Relaxed structures: P63/mmc Zr(0001) on F-43m BN(111)B

7 cells of Zr(0001) on 12 of BN(111)B, with [5-4-10] along [1-21]; the film is strained by +3.3% and +3.3% in the plane and −2.1% along its normal. The learned potential PET-MAD placed the film on the substrate, for up to three pairs of terminations. DFT then relaxed up to 6 Å on each side of the interface, with the rest of the substrate held and the rest of the film rigid, and the same atoms of each slab alone.

The interface (B108N108Zr35), relaxed in r2SCAN+rVV10:
251
Lattice="0 8.8441 0 -7.6592 -4.422 0 0 0 43.2" pbc="T T F"
B -6.435 -2.24 7.114
B -5.106 0.06 7.116
B 0 0.06 7.116
B -6.33 2.182 7.115
B -3.882 2.182 7.114
B -1.224 2.182 7.115
B -2.553 4.482 7.116
B -3.777 6.604 7.115
B -1.329 6.604 7.114
N -6.429 -3.657 7.3
N -5.106 -1.474 7.252
N -6.336 0.764 7.303
N -3.876 0.765 7.3
N -1.23 0.764 7.303
N -5.106 2.897 7.301
N -2.553 2.948 7.252
N 0 2.897 7.301
N -3.783 5.186 7.303
N -1.323 5.187 7.3
N -2.553 7.319 7.301
N 0 7.37 7.252
B -2.553 -1.463 8.867
B -6.392 0.733 8.866
B -3.82 0.733 8.866
B -1.286 0.733 8.866
B -5.106 2.959 8.867
B 0 2.959 8.867
B -6.373 5.155 8.866
B -3.839 5.155 8.866
B -1.267 5.155 8.866
B -5.106 -1.473 8.961
B -2.553 2.949 8.961
B 0 7.371 8.961
N -5.107 -2.948 9.402
N -6.384 -0.737 9.402
N -3.83 -0.736 9.402
N -1.278 -0.737 9.402
N -5.107 1.474 9.428
N -2.554 1.474 9.402
N -0.001 1.474 9.428
N -6.383 3.686 9.402
N -3.831 3.685 9.402
N -1.277 3.686 9.402
N -2.554 5.896 9.428
N -0.001 5.896 9.402
B -5.106 -2.948 10.975
B -6.383 -0.737 10.975
B -3.83 -0.737 10.975
B -1.276 -0.737 10.975
B -5.106 1.474 10.975
B -2.553 1.474 10.975
B 0 1.474 10.975
B -6.383 3.685 10.975
B -3.83 3.685 10.975
B -1.276 3.685 10.975
B -2.553 5.896 10.975
B 0 5.896 10.975
N -6.383 -2.211 11.496
N -3.83 -2.211 11.496
N -5.106 0 11.496
N -2.553 0 11.496
N 0 0 11.496
N -6.383 2.211 11.496
N -3.83 2.211 11.496
N -1.276 2.211 11.496
N -5.106 4.422 11.496
N -2.553 4.422 11.496
N 0 4.422 11.496
N -1.276 6.633 11.496
B -6.383 -2.211 13.059
B -3.83 -2.211 13.059
B -5.106 0 13.059
B -2.553 0 13.059
B 0 0 13.059
B -6.383 2.211 13.059
B -3.83 2.211 13.059
B -1.276 2.211 13.059
B -5.106 4.422 13.059
B -2.553 4.422 13.059
B 0 4.422 13.059
B -1.276 6.633 13.059
N -6.383 -3.685 13.581
N -5.106 -1.474 13.581
N -2.553 -1.474 13.581
N -6.383 0.737 13.581
N -3.83 0.737 13.581
N -1.276 0.737 13.581
N -5.106 2.948 13.581
N -2.553 2.948 13.581
N 0 2.948 13.581
N -3.83 5.159 13.581
N -1.276 5.159 13.581
N 0 7.37 13.581
B -6.383 -3.685 15.144
B -5.106 -1.474 15.144
B -2.553 -1.474 15.144
B -6.383 0.737 15.144
B -3.83 0.737 15.144
B -1.276 0.737 15.144
B -5.106 2.948 15.144
B -2.553 2.948 15.144
B 0 2.948 15.144
B -3.83 5.159 15.144
B -1.276 5.159 15.144
B 0 7.37 15.144
N -5.106 -2.948 15.665
N -6.383 -0.737 15.665
N -3.83 -0.737 15.665
N -1.276 -0.737 15.665
N -5.106 1.474 15.665
N -2.553 1.474 15.665
N 0 1.474 15.665
N -6.383 3.685 15.665
N -3.83 3.685 15.665
N -1.276 3.685 15.665
N -2.553 5.896 15.665
N 0 5.896 15.665
B -5.106 -2.948 17.229
B -6.383 -0.737 17.229
B -3.83 -0.737 17.229
B -1.276 -0.737 17.229
B -5.106 1.474 17.229
B -2.553 1.474 17.229
B 0 1.474 17.229
B -6.383 3.685 17.229
B -3.83 3.685 17.229
B -1.276 3.685 17.229
B -2.553 5.896 17.229
B 0 5.896 17.229
N -6.383 -2.211 17.75
N -3.83 -2.211 17.75
N -5.106 0 17.75
N -2.553 0 17.75
N 0 0 17.75
N -6.383 2.211 17.75
N -3.83 2.211 17.75
N -1.276 2.211 17.75
N -5.106 4.422 17.75
N -2.553 4.422 17.75
N 0 4.422 17.75
N -1.276 6.633 17.75
B -6.383 -2.211 19.313
B -3.83 -2.211 19.313
B -5.106 0 19.313
B -2.553 0 19.313
B 0 0 19.313
B -6.383 2.211 19.313
B -3.83 2.211 19.313
B -1.276 2.211 19.313
B -5.106 4.422 19.313
B -2.553 4.422 19.313
B 0 4.422 19.313
B -1.276 6.633 19.313
N -6.383 -3.685 19.834
N -5.106 -1.474 19.834
N -2.553 -1.474 19.834
N -6.383 0.737 19.834
N -3.83 0.737 19.834
N -1.276 0.737 19.834
N -5.106 2.948 19.834
N -2.553 2.948 19.834
N 0 2.948 19.834
N -3.83 5.159 19.834
N -1.276 5.159 19.834
N 0 7.37 19.834
B -6.385 -3.686 21.394
B -5.111 -1.474 21.398
B -6.385 0.736 21.406
B -3.831 0.741 21.398
B -1.274 0.732 21.395
B -5.102 2.94 21.397
B -2.557 2.945 21.395
B 0 2.951 21.397
B -3.832 5.161 21.397
B -1.273 5.163 21.399
B -2.55 7.366 21.395
B -0.002 7.365 21.397
N -7.658 -2.945 21.911
N -5.112 -2.948 21.913
N -6.384 -0.739 21.925
N -3.831 -0.736 21.909
N -5.107 1.471 21.926
N -2.55 1.473 21.912
N -6.38 3.678 21.91
N -3.83 3.685 21.912
N -1.278 3.688 21.911
N -2.551 5.895 21.916
N -0.001 5.897 21.93
N -1.277 8.101 21.915
B -6.384 -0.732 23.514
B -3.835 -0.737 23.461
B -1.277 -0.736 23.479
B -7.652 1.466 23.517
B -5.113 1.469 23.513
B -2.551 1.473 23.479
B -0.001 1.471 23.477
B -6.383 3.679 23.462
B -3.83 3.687 23.482
B -1.274 3.688 23.464
B -5.106 5.892 23.481
B -2.557 5.893 23.486
N -6.383 -2.219 24.005
N -3.832 -2.213 24.005
N -7.657 -0.003 24.043
N -5.109 0.001 24.037
N -2.55 0.002 23.999
N -0.004 0 23.997
N -6.383 2.206 24.038
N -3.825 2.212 24.003
N -1.276 2.208 24
N -5.107 4.42 24.002
N -2.555 4.421 24.006
N -1.28 6.635 24.003
B -6.384 -2.27 25.509
B -3.792 2.226 25.506
B -1.314 6.661 25.507
Zr -1.257 0.743 25.847
Zr -3.767 -0.724 25.921
Zr -6.407 3.718 25.927
Zr -1.318 3.654 25.933
Zr -3.854 5.164 25.858
Zr -6.382 0.728 26.031
Zr -6.325 -2.322 27.749
Zr -3.807 2.306 27.741
Zr -1.395 6.639 27.746
Zr -3.823 5.17 28.742
Zr -4.372 -0.313 28.782
Zr -1.305 0.752 28.79
Zr -6.505 3.058 28.786
Zr -0.642 3.922 28.78
Zr -7.505 -2.403 31.111
Zr -4.223 -1.771 31.111
Zr -6.411 0.756 31.111
Zr -3.128 1.388 31.111
Zr -5.317 3.914 31.111
Zr -2.034 4.546 31.111
Zr -0.94 7.705 31.111
Zr -5.677 -3.037 33.682
Zr -4.583 0.122 33.682
Zr -1.3 0.753 33.682
Zr -6.771 2.649 33.682
Zr -3.489 3.28 33.682
Zr -0.206 3.912 33.682
Zr -2.395 6.439 33.682
Zr -7.499 -2.397 36.061
Zr -4.217 -1.765 36.061
Zr -6.405 0.762 36.061
Zr -3.122 1.394 36.061
Zr -5.311 3.92 36.061
Zr -2.028 4.552 36.061
Zr -0.934 7.711 36.061

The strained slab of P63/mmc Zr(0001) alone (Zr35), relaxed in r2SCAN+rVV10:
35
Lattice="0 8.8441 0 -7.6592 -4.422 0 0 0 23.04" pbc="T T F"
Zr -4.54 -1.528 6.595
Zr -6.73 0.997 6.596
Zr -3.444 1.629 6.593
Zr -0.162 2.261 6.595
Zr -5.635 4.157 6.596
Zr -2.349 4.789 6.596
Zr -1.258 7.948 6.594
Zr -5.958 -2.783 8.96
Zr -4.863 0.376 8.959
Zr -1.582 1.007 8.961
Zr -7.055 2.902 8.96
Zr -3.771 3.532 8.959
Zr -0.487 4.163 8.962
Zr -2.676 6.692 8.96
Zr -4.502 -1.516 11.524
Zr -6.691 1.01 11.524
Zr -3.408 1.642 11.524
Zr -0.126 2.274 11.524
Zr -5.597 4.169 11.524
Zr -2.314 4.801 11.524
Zr -1.22 7.959 11.524
Zr -5.957 -2.782 14.096
Zr -4.863 0.376 14.096
Zr -1.58 1.008 14.096
Zr -7.051 2.903 14.096
Zr -3.768 3.535 14.096
Zr -0.486 4.167 14.096
Zr -2.674 6.694 14.096
Zr -4.496 -1.51 16.474
Zr -6.685 1.017 16.474
Zr -3.402 1.648 16.474
Zr -0.12 2.28 16.474
Zr -5.591 4.175 16.474
Zr -2.308 4.807 16.474
Zr -1.214 7.965 16.474
